Relaxed structures: K0.5Ag0.5NbO3/KSbO3 on SrTiO3(001)

Each layer is strained to the substrate's lattice, and an alloy is one ordered cell. In a superlattice, the layers' middles were held while the interfaces relaxed.

A superlattice of the two layers (Ag6K18Nb11O72Sb13), relaxed in r2SCAN:
120
Lattice="5.524 0 0 0 5.524 0 0 -0.0027 47.9121" pbc="T T T"
Nb 0.008 0.005 0.007
O 4.139 1.376 0.012
Sb 2.762 2.758 0.008
O 1.384 4.14 0.004
O 4.151 4.128 0.07
K 2.767 0 1.979
O 0.054 0.068 2.006
O 2.666 2.706 1.996
Ag 0.035 2.77 2.009
O 4.341 3.94 3.847
Nb 5.504 0.078 4.005
O 3.981 1.188 4.001
Nb 2.778 2.845 3.996
O 1.545 4.268 4.01
O 1.255 1.497 4.152
K 2.728 0.043 6.006
Ag 0.006 2.801 6.004
O 2.922 2.85 5.994
O 5.432 5.358 6.003
O 1.241 1.521 7.79
Nb 0 0 7.999
O 4.002 1.24 7.999
Nb 2.762 2.762 7.999
O 1.522 4.284 7.999
O 4.283 4.003 8.207
O 0.103 0.171 9.998
Ag 0.02 2.742 9.998
O 2.591 2.659 9.998
K 2.79 5.496 9.998
O 4.283 4.003 11.789
Nb 0 0 11.998
O 4.002 1.24 11.998
Nb 2.762 2.762 11.998
O 1.522 4.284 11.998
O 1.241 1.521 12.207
K 2.734 0.028 13.998
Ag 5.504 2.782 13.998
O 2.933 2.865 13.998
O 5.421 5.353 13.998
O 1.27 1.506 15.811
O 4.031 1.242 15.991
Nb 2.678 2.772 15.993
O 1.562 4.305 15.992
Nb 5.447 5.505 16.004
O 4.327 3.971 16.197
O 0.084 0.147 18.003
O 2.626 2.684 17.996
Ag 5.492 2.703 18.005
K 2.777 5.496 17.996
O 4.251 4.051 19.849
O 4.002 1.28 19.982
Nb 2.744 2.693 20
O 1.528 4.322 19.985
Nb 0.013 5.454 19.994
O 1.206 1.568 20.123
K 2.751 0.008 21.989
O 2.851 2.82 22
Ag 5.485 2.762 21.98
O 5.469 5.445 21.997
O 1.196 1.567 23.843
Sb 5.516 0.001 23.982
O 3.976 1.225 24.008
Sb 2.761 2.772 23.983
O 4.3 3.988 24.021
O 1.539 4.312 24.006
O 0.036 0.038 25.979
O 2.723 2.729 25.979
K 0.001 2.761 25.99
K 2.769 5.518 26.011
O 4.083 4.203 27.946
Sb 0.003 0.001 27.976
O 1.447 1.316 28.007
O 4.207 1.444 27.975
Sb 2.761 2.76 27.977
O 1.318 4.079 27.979
K 2.764 -0.002 29.97
K 0.001 2.761 29.97
O 2.774 2.77 29.969
O 5.512 5.515 29.969
Sb 0 -0.001 31.964
O 4.07 1.307 31.967
O 1.308 1.453 31.96
Sb 2.762 2.761 31.964
O 4.216 4.069 31.967
O 1.454 4.215 31.96
O 0.005 -0.001 33.957
K 2.762 -0.001 33.957
K 0 2.761 33.957
O 2.757 2.761 33.957
O 4.216 1.452 35.947
O 4.07 4.214 35.947
Sb 0 -0.001 35.951
O 1.454 1.307 35.954
Sb 2.762 2.761 35.951
O 1.308 4.069 35.954
K 2.762 -0.002 37.944
O 5.519 -0.002 37.944
K 0 2.76 37.944
O 2.767 2.76 37.944
Sb 0.001 -0.002 39.938
O 4.056 1.291 39.942
O 1.293 1.467 39.932
Sb 2.762 2.759 39.94
O 4.231 4.053 39.947
O 1.469 4.229 39.937
O 0.011 0.004 41.932
K 0 2.759 41.943
O 2.752 2.752 41.931
K 2.763 5.521 41.942
O 4.174 1.411 43.93
Sb 2.764 2.76 43.925
O 1.351 4.107 43.935
O 4.111 4.171 43.912
Sb 0 5.52 43.921
O 1.414 1.347 43.952
K 0.002 2.759 45.922
O 2.786 2.778 45.919
K 2.765 5.519 45.914
O 5.504 5.504 45.91
O 1.388 1.372 47.864
